Relaxed structures from a DFT study of these cases:
- RuO4 adsorbed on a full inhibitor layer of ethanol (bound by EtOH → C2H5O* + ½ H2; 4.7 per nm²) on bare Cu(111)
- the reaction RuO4 → RuO3* + O* at a full inhibitor layer of ethanol (bound by EtOH → C2H5O* + ½ H2; 4.7 per nm²) on bare Cu(111)
- RuO4 adsorbed on a full inhibitor layer of ethanol (bound by EtOH → C2H5O* + ½ H2; 4.7 per nm²), less one molecule per cell, on bare Cu(111)
- the reaction RuO4 → RuO3* + O* at a full inhibitor layer of ethanol (bound by EtOH → C2H5O* + ½ H2; 4.7 per nm²), less one molecule per cell, on bare Cu(111)

They can include metastable forms and reference structures, such as a clean host or a free molecule. Learned potentials proposed many of the starting structures, and made any amorphous part.

A slab (C14Cu108H35O11Ru), relaxed in r2SCAN+rVV10 with the first 54 atoms held:
169
Lattice="13.0813 0 0 -6.5407 11.3288 0 0 0 22.5" pbc="T T F"
Cu 2.907 0 6
Cu 7.267 0 6
Cu 11.628 0 6
Cu 0.727 1.259 6
Cu 5.087 1.259 6
Cu 9.448 1.259 6
Cu -1.454 2.518 6
Cu 2.907 2.518 6
Cu 7.267 2.518 6
Cu 0.727 3.776 6
Cu 5.087 3.776 6
Cu 9.448 3.776 6
Cu -1.454 5.035 6
Cu 2.907 5.035 6
Cu 7.267 5.035 6
Cu -3.634 6.294 6
Cu 0.727 6.294 6
Cu 5.087 6.294 6
Cu -1.454 7.553 6
Cu 2.907 7.553 6
Cu 7.267 7.553 6
Cu -3.634 8.811 6
Cu 0.727 8.811 6
Cu 5.087 8.811 6
Cu -5.814 10.07 6
Cu -1.453 10.07 6
Cu 2.907 10.07 6
Cu 1.454 0 8.056
Cu 5.814 0 8.056
Cu 10.174 0 8.056
Cu -0.727 1.259 8.056
Cu 3.634 1.259 8.056
Cu 7.994 1.259 8.056
Cu 1.454 2.518 8.056
Cu 5.814 2.518 8.056
Cu 10.174 2.518 8.056
Cu -0.727 3.776 8.056
Cu 3.634 3.776 8.056
Cu 7.994 3.776 8.056
Cu -2.907 5.035 8.056
Cu 1.454 5.035 8.056
Cu 5.814 5.035 8.056
Cu -0.727 6.294 8.056
Cu 3.634 6.294 8.056
Cu 7.994 6.294 8.056
Cu -2.907 7.553 8.056
Cu 1.454 7.553 8.056
Cu 5.814 7.553 8.056
Cu -5.087 8.811 8.056
Cu -0.727 8.811 8.056
Cu 3.634 8.811 8.056
Cu -2.907 10.07 8.056
Cu 1.454 10.07 8.056
Cu 5.814 10.07 8.056
Cu 2.158 1.241 10.125
Cu 10.892 1.235 10.12
Cu 6.505 1.262 10.122
Cu -0.008 2.505 10.144
Cu 4.339 2.475 10.068
Cu 8.708 2.498 10.112
Cu 10.891 3.747 10.073
Cu 2.189 3.773 10.122
Cu 6.562 3.781 10.085
Cu 0.005 5.016 10.072
Cu 4.34 5.032 10.083
Cu 8.723 5.016 10.129
Cu -2.19 6.303 10.118
Cu 2.178 6.281 10.123
Cu 6.546 6.271 10.122
Cu 0.007 7.526 10.11
Cu 4.362 7.542 10.088
Cu 8.712 7.525 10.076
Cu -2.168 8.803 10.103
Cu 2.163 8.807 10.099
Cu 6.534 8.782 10.134
Cu -0.025 10.048 10.102
Cu -4.38 10.069 10.09
Cu 4.352 10.058 10.111
Cu -2.179 11.306 10.129
Cu 2.182 11.317 10.126
Cu 6.516 11.318 10.083
Cu 5.079 3.721 11.972
Cu -3.654 8.784 12.041
Cu 2.858 2.488 12.146
Cu 0.692 3.716 12.146
Cu 9.465 3.789 12.126
Cu -1.45 5.02 12.05
Cu 0.694 6.295 12.131
Cu 5.108 6.297 12.119
Cu 2.867 7.534 12.093
Cu 0.755 8.816 12.135
Cu 5.127 8.784 12.145
Cu 7.259 10.034 12.128
Cu -3.703 11.277 12.142
Cu 0.717 11.323 12.084
Cu 5.045 11.306 12.145
Cu 5.081 1.219 12.25
Cu 9.391 1.197 12.185
Cu 0.73 1.255 12.183
Cu -1.423 2.513 12.155
Cu 7.251 2.464 12.168
Cu 7.285 4.99 12.204
Cu 2.961 5.059 12.218
Cu -3.557 6.273 12.167
Cu -1.482 7.495 12.173
Cu 7.256 7.581 12.171
Cu -1.446 10.031 12.202
Cu 2.861 10.105 12.18
O 10.16 2.507 13.5
O 1.386 4.991 13.5
O 8.089 6.369 13.523
O 3.632 8.743 13.475
O 4.168 2.669 13.569
O 6.605 3.683 13.586
O -0.527 8.498 13.597
O -2.353 11.178 13.568
O 6.54 11.304 13.563
O 4.415 5.415 13.687
Ru 5.053 3.94 14.671
H -5.129 10.447 14.792
H 6.056 1.282 14.917
C 10.191 2.533 14.929
C 1.528 4.742 14.895
C 7.973 6.257 14.936
H -2.069 6.802 14.942
H 0.404 7.224 14.924
C -0.32 8.049 14.929
C 3.577 8.626 14.897
C -6.061 11.02 14.879
C 4.297 0.044 14.971
H -0.233 3.54 14.971
H 2.231 3.908 15.025
H -0.152 10.877 14.985
H 1.411 1.61 15.109
H 6.78 8.02 15.122
H 8.472 1.273 15.168
H 8.108 3.001 15.225
H 10.549 3.52 15.245
H 7.157 5.56 15.169
H 2.82 7.877 15.156
H 2.258 10.296 15.173
H 3.974 10.717 15.21
H 3.653 0.88 15.261
H 10.924 1.788 15.258
H 8.897 5.819 15.333
H 4.542 8.247 15.253
H -4.569 8.301 15.329
C 5.729 0.336 15.359
H -0.51 5.23 15.396
H 1.977 5.622 15.37
H 6.289 10.381 15.388
C 8.834 2.242 15.52
C 0.188 4.398 15.498
C -1.627 7.603 15.544
C 7.698 7.608 15.548
H 0.119 8.865 15.516
C 3.242 9.963 15.514
H -2.608 10.47 15.479
H -2.335 8.432 15.569
C 0.735 0.954 15.666
H -0.191 1.495 15.858
O 5.064 3.908 16.348
H 5.839 0.411 16.444
H 1.201 0.717 16.626
H 8.894 2.213 16.611
H 0.284 4.146 16.557
H -1.482 7.238 16.564
H 7.579 7.531 16.632
H 3.231 9.903 16.605

A slab (C14Cu108H35O11Ru), relaxed in r2SCAN+rVV10 with the first 54 atoms held:
169
Lattice="13.0813 0 0 -6.5407 11.3288 0 0 0 22.5" pbc="T T F"
Cu 2.907 0 6
Cu 7.267 0 6
Cu 11.628 0 6
Cu 0.727 1.259 6
Cu 5.087 1.259 6
Cu 9.448 1.259 6
Cu -1.454 2.518 6
Cu 2.907 2.518 6
Cu 7.267 2.518 6
Cu 0.727 3.776 6
Cu 5.087 3.776 6
Cu 9.448 3.776 6
Cu -1.454 5.035 6
Cu 2.907 5.035 6
Cu 7.267 5.035 6
Cu -3.634 6.294 6
Cu 0.727 6.294 6
Cu 5.087 6.294 6
Cu -1.454 7.553 6
Cu 2.907 7.553 6
Cu 7.267 7.553 6
Cu -3.634 8.811 6
Cu 0.727 8.811 6
Cu 5.087 8.811 6
Cu -5.814 10.07 6
Cu -1.453 10.07 6
Cu 2.907 10.07 6
Cu 1.454 0 8.056
Cu 5.814 0 8.056
Cu 10.174 0 8.056
Cu -0.727 1.259 8.056
Cu 3.634 1.259 8.056
Cu 7.994 1.259 8.056
Cu 1.454 2.518 8.056
Cu 5.814 2.518 8.056
Cu 10.174 2.518 8.056
Cu -0.727 3.776 8.056
Cu 3.634 3.776 8.056
Cu 7.994 3.776 8.056
Cu -2.907 5.035 8.056
Cu 1.454 5.035 8.056
Cu 5.814 5.035 8.056
Cu -0.727 6.294 8.056
Cu 3.634 6.294 8.056
Cu 7.994 6.294 8.056
Cu -2.907 7.553 8.056
Cu 1.454 7.553 8.056
Cu 5.814 7.553 8.056
Cu -5.087 8.811 8.056
Cu -0.727 8.811 8.056
Cu 3.634 8.811 8.056
Cu -2.907 10.07 8.056
Cu 1.454 10.07 8.056
Cu 5.814 10.07 8.056
Cu 2.163 1.234 10.11
Cu 10.895 1.234 10.112
Cu 6.528 1.254 10.093
Cu -0.014 2.509 10.124
Cu 4.341 2.491 10.052
Cu 8.716 2.497 10.105
Cu 10.892 3.744 10.072
Cu 2.184 3.764 10.118
Cu 6.55 3.765 10.055
Cu 0.009 5.024 10.091
Cu 4.326 5.037 10.08
Cu 8.728 5.023 10.123
Cu -2.195 6.297 10.099
Cu 2.16 6.27 10.14
Cu 6.541 6.278 10.12
Cu -0.004 7.527 10.108
Cu 4.356 7.536 10.088
Cu -4.361 7.555 10.124
Cu -2.204 8.794 10.144
Cu 2.164 8.804 10.085
Cu 6.533 8.781 10.139
Cu -4.367 10.035 10.125
Cu -0.022 10.043 10.099
Cu 4.351 10.05 10.108
Cu -2.182 11.314 10.087
Cu 2.192 11.316 10.121
Cu 6.526 11.299 10.073
Cu 5.072 3.752 11.965
Cu -1.476 5.014 12.042
Cu 7.261 -0.001 12.088
Cu 5.105 1.233 12.131
Cu 0.728 1.261 12.124
Cu -1.434 2.514 12.149
Cu 2.885 2.467 12.139
Cu 7.271 2.464 12.138
Cu 0.685 3.714 12.137
Cu 9.453 3.805 12.143
Cu 7.282 4.996 12.139
Cu 5.099 6.279 12.146
Cu 2.87 7.522 12.078
Cu 5.127 8.768 12.148
Cu 0.733 8.867 12.133
Cu 7.257 10.033 12.138
Cu -1.407 10.088 12.144
Cu -3.666 11.325 12.11
Cu 5.041 11.305 12.124
Cu 9.395 1.198 12.184
Cu 2.919 5.038 12.238
Cu 0.689 6.272 12.202
Cu 9.47 6.25 12.167
Cu -1.481 7.505 12.153
Cu 7.234 7.513 12.182
Cu 2.863 10.102 12.174
Cu -3.636 8.784 12.272
O 13.067 0.019 13.517
O 4.295 2.427 13.533
O 10.155 2.506 13.506
O 6.681 3.716 13.54
O 0.004 7.678 13.538
O 3.614 8.727 13.467
O 1.425 4.778 13.595
O 4.421 5.197 13.625
O 8.63 7.352 13.615
O -2.783 10.309 13.572
H 5.723 0.563 14.686
Ru 5.119 3.754 14.651
H 2.399 3.441 14.829
H 6.82 5.714 14.802
C 0.27 0.172 14.906
C 10.167 2.583 14.934
C 1.699 4.285 14.902
C 3.503 8.575 14.882
C -2.625 10.742 14.926
H 1.167 0.795 15.014
H -0.06 3.068 14.956
H -1.693 6.308 15.03
C 8.522 6.995 14.993
C 0.068 7.516 14.951
H -5.297 9.604 15.007
H -0.549 10.177 15.03
H 3.312 0.314 15.082
H 6.413 7.403 15.102
H 2.757 7.804 15.094
H 2.149 10.225 15.131
H 8.454 1.308 15.191
H 8.079 3.035 15.215
H 10.504 3.587 15.219
H 9.201 6.158 15.195
H 0.761 6.7 15.18
H -1.988 8.034 15.235
H 10.91 1.868 15.306
H 4.458 8.208 15.271
H 3.854 10.662 15.273
C -1.181 11.037 15.264
H 12.524 0.71 15.38
C 7.112 6.607 15.359
H 0.475 8.431 15.397
C 8.809 2.287 15.524
H 2.199 5.071 15.481
C -1.307 7.222 15.49
H 6.091 9.574 15.515
C 3.117 9.892 15.516
C 0.425 3.827 15.575
H -4.22 7.843 15.601
H -3.016 9.957 15.585
C 7.013 10.154 15.55
H -0.274 4.655 15.705
O 5.151 3.691 16.324
H -1.076 11.276 16.326
H 7.03 6.389 16.427
H 8.867 2.281 16.616
H 0.641 3.394 16.556
H -1.296 7.092 16.576
H 3.05 9.8 16.603
H -5.761 10.257 16.594

A slab (C14Cu108H35O7), relaxed in r2SCAN+rVV10 with the first 54 atoms held:
164
Lattice="13.0813 0 0 -6.5407 11.3288 0 0 0 25" pbc="T T F"
Cu 2.907 0 6
Cu 7.267 0 6
Cu 11.628 0 6
Cu 0.727 1.259 6
Cu 5.087 1.259 6
Cu 9.448 1.259 6
Cu -1.454 2.518 6
Cu 2.907 2.518 6
Cu 7.267 2.518 6
Cu 0.727 3.776 6
Cu 5.087 3.776 6
Cu 9.448 3.776 6
Cu -1.454 5.035 6
Cu 2.907 5.035 6
Cu 7.267 5.035 6
Cu -3.634 6.294 6
Cu 0.727 6.294 6
Cu 5.087 6.294 6
Cu -1.454 7.553 6
Cu 2.907 7.553 6
Cu 7.267 7.553 6
Cu -3.634 8.811 6
Cu 0.727 8.811 6
Cu 5.087 8.811 6
Cu -5.814 10.07 6
Cu -1.453 10.07 6
Cu 2.907 10.07 6
Cu 1.454 0 8.056
Cu 5.814 0 8.056
Cu 10.174 0 8.056
Cu -0.727 1.259 8.056
Cu 3.634 1.259 8.056
Cu 7.994 1.259 8.056
Cu 1.454 2.518 8.056
Cu 5.814 2.518 8.056
Cu 10.174 2.518 8.056
Cu -0.727 3.776 8.056
Cu 3.634 3.776 8.056
Cu 7.994 3.776 8.056
Cu -2.907 5.035 8.056
Cu 1.454 5.035 8.056
Cu 5.814 5.035 8.056
Cu -0.727 6.294 8.056
Cu 3.634 6.294 8.056
Cu 7.994 6.294 8.056
Cu -2.907 7.553 8.056
Cu 1.454 7.553 8.056
Cu 5.814 7.553 8.056
Cu -5.087 8.811 8.056
Cu -0.727 8.811 8.056
Cu 3.634 8.811 8.056
Cu -2.907 10.07 8.056
Cu 1.454 10.07 8.056
Cu 5.814 10.07 8.056
Cu 2.166 1.23 10.116
Cu 6.535 1.246 10.064
Cu 10.895 1.241 10.122
Cu -0.008 2.514 10.146
Cu 4.353 2.506 10.066
Cu 8.721 2.501 10.092
Cu 10.889 3.746 10.081
Cu 2.169 3.768 10.082
Cu 6.54 3.768 10.067
Cu 0.007 5.029 10.102
Cu 4.331 5.016 10.098
Cu 8.732 5.02 10.119
Cu -2.207 6.299 10.104
Cu 2.164 6.277 10.14
Cu 6.55 6.295 10.078
Cu 0.001 7.532 10.106
Cu 4.352 7.548 10.079
Cu -4.361 7.561 10.136
Cu -2.197 8.8 10.125
Cu 2.166 8.799 10.103
Cu -0.015 10.043 10.107
Cu -4.364 10.055 10.131
Cu 4.355 10.054 10.116
Cu -2.186 11.314 10.084
Cu 2.195 11.319 10.124
Cu 6.53 11.316 10.085
Cu 6.536 8.789 10.151
Cu -1.487 5.011 12.045
Cu 7.244 0.025 12.096
Cu 5.106 1.292 12.094
Cu 2.949 2.502 12.081
Cu 7.227 2.509 12.096
Cu 5.095 3.749 12.118
Cu 7.228 4.978 12.085
Cu 5.101 6.235 12.067
Cu -1.495 7.51 12.126
Cu 2.907 7.486 12.104
Cu 7.264 10.038 12.134
Cu -1.402 10.105 12.133
Cu 5.043 11.311 12.129
Cu 2.918 0.063 12.164
Cu 9.379 1.213 12.182
Cu 0.77 1.288 12.168
Cu -1.411 2.531 12.159
Cu 0.72 3.744 12.165
Cu 9.393 3.793 12.157
Cu 2.981 5.004 12.18
Cu 9.444 6.244 12.188
Cu 0.699 6.276 12.197
Cu 7.22 7.51 12.196
Cu -3.655 8.778 12.206
Cu 5.118 8.755 12.166
Cu 0.727 8.863 12.157
Cu 2.85 10.106 12.171
O 13.068 0 13.517
O 10.172 2.5 13.51
O -0.052 7.624 13.549
O 3.569 8.756 13.499
O -2.84 10.129 13.533
O 1.621 4.778 13.61
O 8.465 7.112 13.696
H 6.554 5.302 14.527
H -1.525 5.732 14.729
H 4.985 0.835 14.779
H 2.688 3.429 14.756
H -0.545 10.715 14.825
C 10.056 2.594 14.924
H 0.237 2.904 14.893
H 8.016 3.29 14.906
C 1.932 4.221 14.882
H -2.326 7.293 14.875
C -0.183 7.397 14.944
C 3.299 8.63 14.891
H 7.654 9.359 14.901
C -2.66 10.314 14.934
C -6.368 11.291 14.925
H 8.184 1.536 15.04
C 8.24 6.576 14.991
H 6.116 6.943 15.009
H 2.446 7.957 15.021
H 2.115 10.415 15.029
H 1.082 0.526 15.171
H 10.492 3.548 15.247
H 8.923 5.73 15.154
C 6.812 6.124 15.207
C -1.488 6.699 15.245
H 5.91 9.317 15.16
C -1.451 11.173 15.234
H 0.662 6.785 15.285
H 3.837 10.666 15.34
H -3.562 10.78 15.346
H 12.415 0.475 15.41
H 10.65 1.79 15.376
C 8.611 2.491 15.36
H 4.162 8.159 15.378
H -2.554 9.33 15.406
C 6.823 9.862 15.404
C 0.696 3.653 15.547
H 2.384 5.005 15.506
H -0.132 8.362 15.467
C 3.001 9.981 15.502
H -0.04 4.434 15.738
H 8.499 7.345 15.734
H 6.667 5.776 16.234
H -1.617 6.529 16.318
H -1.324 11.299 16.313
H 8.526 2.567 16.447
H 0.951 3.176 16.497
H 6.982 9.816 16.485
H 2.82 9.895 16.577

A slab (C14Cu108H35O11Ru), relaxed in r2SCAN+rVV10 with the first 54 atoms held:
169
Lattice="13.0813 0 0 -6.5407 11.3288 0 0 0 22.5" pbc="T T F"
Cu 2.907 0 6
Cu 7.267 0 6
Cu 11.628 0 6
Cu 0.727 1.259 6
Cu 5.087 1.259 6
Cu 9.448 1.259 6
Cu -1.454 2.518 6
Cu 2.907 2.518 6
Cu 7.267 2.518 6
Cu 0.727 3.776 6
Cu 5.087 3.776 6
Cu 9.448 3.776 6
Cu -1.454 5.035 6
Cu 2.907 5.035 6
Cu 7.267 5.035 6
Cu -3.634 6.294 6
Cu 0.727 6.294 6
Cu 5.087 6.294 6
Cu -1.454 7.553 6
Cu 2.907 7.553 6
Cu 7.267 7.553 6
Cu -3.634 8.811 6
Cu 0.727 8.811 6
Cu 5.087 8.811 6
Cu -5.814 10.07 6
Cu -1.453 10.07 6
Cu 2.907 10.07 6
Cu 1.454 0 8.056
Cu 5.814 0 8.056
Cu 10.174 0 8.056
Cu -0.727 1.259 8.056
Cu 3.634 1.259 8.056
Cu 7.994 1.259 8.056
Cu 1.454 2.518 8.056
Cu 5.814 2.518 8.056
Cu 10.174 2.518 8.056
Cu -0.727 3.776 8.056
Cu 3.634 3.776 8.056
Cu 7.994 3.776 8.056
Cu -2.907 5.035 8.056
Cu 1.454 5.035 8.056
Cu 5.814 5.035 8.056
Cu -0.727 6.294 8.056
Cu 3.634 6.294 8.056
Cu 7.994 6.294 8.056
Cu -2.907 7.553 8.056
Cu 1.454 7.553 8.056
Cu 5.814 7.553 8.056
Cu -5.087 8.811 8.056
Cu -0.727 8.811 8.056
Cu 3.634 8.811 8.056
Cu -2.907 10.07 8.056
Cu 1.454 10.07 8.056
Cu 5.814 10.07 8.056
Cu 6.535 1.249 10.085
Cu 2.189 1.258 10.093
Cu 10.902 1.252 10.104
Cu -0.028 2.53 10.12
Cu 4.344 2.5 10.134
Cu 8.687 2.499 10.109
Cu 2.166 3.761 10.087
Cu 6.532 3.765 10.115
Cu 10.887 3.769 10.103
Cu 0.001 5.024 10.095
Cu 4.357 4.996 10.098
Cu 8.714 5.01 10.108
Cu -2.205 6.282 10.114
Cu 2.179 6.282 10.109
Cu 6.543 6.285 10.078
Cu -0.012 7.54 10.106
Cu 8.712 7.539 10.094
Cu 4.357 7.564 10.1
Cu -2.181 8.787 10.14
Cu 2.169 8.801 10.081
Cu 6.544 8.795 10.13
Cu -0.022 10.044 10.109
Cu -4.376 10.076 10.116
Cu 4.352 10.059 10.103
Cu -2.184 11.302 10.098
Cu 2.186 11.315 10.125
Cu 6.539 11.299 10.098
Cu 11.605 0.046 12.115
Cu 2.891 0.08 12.127
Cu 9.415 1.218 12.139
Cu 0.701 1.267 12.059
Cu 5.061 1.267 12.131
Cu 9.412 3.79 12.113
Cu -1.473 4.981 12.104
Cu 7.213 4.991 12.114
Cu 2.947 5.053 12.123
Cu 0.788 6.268 12.116
Cu 5.066 6.277 12.057
Cu 2.936 7.507 12.139
Cu -3.621 8.771 12.105
Cu 0.692 8.783 12.119
Cu 2.921 10.08 12.145
Cu 0.785 11.323 12.125
Cu -1.409 2.51 12.19
Cu 2.909 2.513 12.18
Cu 7.259 2.5 12.184
Cu 0.7 3.743 12.167
Cu 5.071 3.78 12.19
Cu -3.612 6.263 12.156
Cu -1.486 7.546 12.198
Cu 7.23 7.546 12.151
Cu 5.063 8.734 12.156
Cu -5.794 10.089 12.216
Cu -1.502 9.98 12.257
O -0.661 11.323 13.273
O 10.103 2.531 13.505
O 2.202 3.863 13.533
O -0.664 6.198 13.48
O 7.933 6.188 13.492
O 2.167 8.772 13.49
O 5.625 10.094 13.5
O 6.184 3.194 13.724
O -4.769 9.038 13.694
O 2.851 0.352 14.05
Ru -3.279 9.964 14.363
H 5.535 5.769 14.627
H 5.876 7.512 14.61
H 0.703 0.474 14.83
H 8.252 1.071 14.804
H 4.611 2.366 14.798
H -2.776 5.245 14.75
H 12.108 1.054 14.862
H 6.098 1.456 14.851
C 5.701 2.474 14.87
C 9.817 2.535 14.906
C 2.419 4.151 14.917
C -0.738 5.887 14.875
C 7.613 6.272 14.879
C 2.111 8.596 14.908
C 5.772 10.241 14.912
H -0.308 4.889 15.019
H -0.026 8.814 15.023
H 9.857 0.387 15.092
H 9.128 3.36 15.116
H 3.498 4.248 15.082
H 1.967 5.126 15.137
C 6.143 6.561 15.078
H 2.126 7.518 15.117
H -2.568 6.938 15.245
C 12.794 0.3 15.258
C 9.197 1.225 15.331
C -2.168 5.93 15.348
H 8.219 7.071 15.319
H 3.021 9.024 15.343
H 6.493 9.495 15.262
H 0.854 10.309 15.272
H 10.749 2.732 15.449
H 7.883 5.324 15.356
H -0.125 6.609 15.426
H 4.804 10.032 15.382
C 0.873 9.238 15.477
O -2.294 9.281 15.533
H 2.299 2.108 15.569
H 0.762 2.978 15.627
C 1.838 3.071 15.795
H 5.897 6.622 16.143
C 6.077 3.162 16.163
H 5.642 4.159 16.238
H -0.216 0.427 16.342
H 7.161 3.252 16.257
H 8.997 1.217 16.406
H -2.241 5.635 16.398
H 0.813 9.083 16.557
H 2.004 3.308 16.849
H 5.715 2.567 17.007

A slab (C14Cu108H35O11Ru, net moment 1.6 μB), relaxed in r2SCAN+rVV10 with the first 54 atoms held:
169
Lattice="13.0813 0 0 -6.5407 11.3288 0 0 0 22.5" pbc="T T F"
Cu 2.907 0 6
Cu 7.267 0 6
Cu 11.628 0 6
Cu 0.727 1.259 6
Cu 5.087 1.259 6
Cu 9.448 1.259 6
Cu -1.454 2.518 6
Cu 2.907 2.518 6
Cu 7.267 2.518 6
Cu 0.727 3.776 6
Cu 5.087 3.776 6
Cu 9.448 3.776 6
Cu -1.454 5.035 6
Cu 2.907 5.035 6
Cu 7.267 5.035 6
Cu -3.634 6.294 6
Cu 0.727 6.294 6
Cu 5.087 6.294 6
Cu -1.454 7.553 6
Cu 2.907 7.553 6
Cu 7.267 7.553 6
Cu -3.634 8.811 6
Cu 0.727 8.811 6
Cu 5.087 8.811 6
Cu -5.814 10.07 6
Cu -1.453 10.07 6
Cu 2.907 10.07 6
Cu 1.454 0 8.056
Cu 5.814 0 8.056
Cu 10.174 0 8.056
Cu -0.727 1.259 8.056
Cu 3.634 1.259 8.056
Cu 7.994 1.259 8.056
Cu 1.454 2.518 8.056
Cu 5.814 2.518 8.056
Cu 10.174 2.518 8.056
Cu -0.727 3.776 8.056
Cu 3.634 3.776 8.056
Cu 7.994 3.776 8.056
Cu -2.907 5.035 8.056
Cu 1.454 5.035 8.056
Cu 5.814 5.035 8.056
Cu -0.727 6.294 8.056
Cu 3.634 6.294 8.056
Cu 7.994 6.294 8.056
Cu -2.907 7.553 8.056
Cu 1.454 7.553 8.056
Cu 5.814 7.553 8.056
Cu -5.087 8.811 8.056
Cu -0.727 8.811 8.056
Cu 3.634 8.811 8.056
Cu -2.907 10.07 8.056
Cu 1.454 10.07 8.056
Cu 5.814 10.07 8.056
Cu 6.536 1.248 10.086
Cu 10.903 1.25 10.105
Cu 2.187 1.26 10.09
Cu -0.028 2.53 10.119
Cu 4.342 2.498 10.135
Cu 8.688 2.497 10.11
Cu 2.166 3.76 10.088
Cu 6.531 3.762 10.115
Cu 10.887 3.769 10.103
Cu 0 5.024 10.097
Cu 4.356 4.995 10.098
Cu 8.713 5.011 10.108
Cu -2.205 6.28 10.114
Cu 2.177 6.282 10.107
Cu 6.54 6.28 10.072
Cu -0.014 7.541 10.106
Cu 8.714 7.541 10.095
Cu 4.357 7.564 10.099
Cu -2.183 8.788 10.142
Cu 2.166 8.803 10.081
Cu 6.546 8.798 10.13
Cu -0.025 10.043 10.114
Cu -4.377 10.074 10.119
Cu 4.351 10.058 10.103
Cu -2.182 11.304 10.094
Cu 2.188 11.316 10.126
Cu 6.54 11.298 10.098
Cu 11.608 0.042 12.118
Cu 2.883 0.086 12.114
Cu 9.42 1.219 12.147
Cu 0.699 1.265 12.058
Cu 5.064 1.267 12.131
Cu 9.41 3.792 12.11
Cu -1.476 4.982 12.112
Cu 7.211 4.987 12.112
Cu 2.945 5.055 12.122
Cu 0.788 6.27 12.117
Cu 5.062 6.276 12.054
Cu 2.936 7.51 12.131
Cu 7.223 7.54 12.128
Cu -3.631 8.77 12.119
Cu 0.687 8.785 12.124
Cu 2.925 10.078 12.148
Cu 0.794 11.321 12.126
Cu -1.406 2.51 12.186
Cu 2.906 2.513 12.187
Cu 7.262 2.497 12.186
Cu 0.699 3.744 12.168
Cu 5.068 3.779 12.188
Cu 9.463 6.263 12.156
Cu -1.489 7.55 12.19
Cu 5.065 8.735 12.155
Cu -5.778 10.079 12.226
Cu -1.506 9.98 12.276
O -0.647 11.327 13.271
O 10.118 2.547 13.5
O 2.198 3.871 13.532
O -0.673 6.216 13.476
O 7.908 6.207 13.484
O 2.165 8.764 13.487
O 5.664 10.087 13.495
O 6.18 3.193 13.718
O -4.695 9.042 13.792
O 2.979 0.457 14.037
Ru -3.255 10.034 14.349
H 5.5 5.767 14.606
H 5.836 7.511 14.594
H 0.751 0.438 14.843
H 12.171 1.057 14.843
H 6.086 1.457 14.848
H 4.613 2.389 14.817
H -2.801 5.325 14.768
H 8.277 1.143 14.859
C 5.705 2.481 14.874
C 9.868 2.578 14.908
C 2.386 4.161 14.919
C -0.773 6.005 14.888
C 7.576 6.276 14.87
C 2.143 8.543 14.901
C 5.779 10.241 14.911
H 9.878 0.434 15.118
H 9.198 3.418 15.123
H 3.463 4.245 15.109
H -0.333 5.027 15.114
H 1.94 5.141 15.125
C 6.104 6.559 15.062
H -2.623 7.054 15.141
H 2.036 7.464 15.072
H 0.05 9.016 15.129
C 12.831 0.289 15.256
H 7.843 5.322 15.337
C -2.214 6.06 15.326
H 8.177 7.07 15.322
H 3.117 8.839 15.307
H 6.469 9.478 15.284
C 9.237 1.285 15.363
H 10.816 2.767 15.425
H -0.187 6.777 15.397
H 4.794 10.064 15.357
H 1.123 10.378 15.381
C 1.016 9.306 15.546
O -2.208 9.436 15.549
H 2.237 2.123 15.579
H 0.702 3.002 15.581
C 1.772 3.089 15.785
H 5.852 6.618 16.125
C 6.111 3.164 16.159
H 7.198 3.243 16.233
H 5.688 4.166 16.242
H -0.195 0.423 16.34
H 9.062 1.29 16.443
H -2.307 5.845 16.393
H 0.99 9.118 16.623
H 1.905 3.332 16.842
H 5.759 2.572 17.009
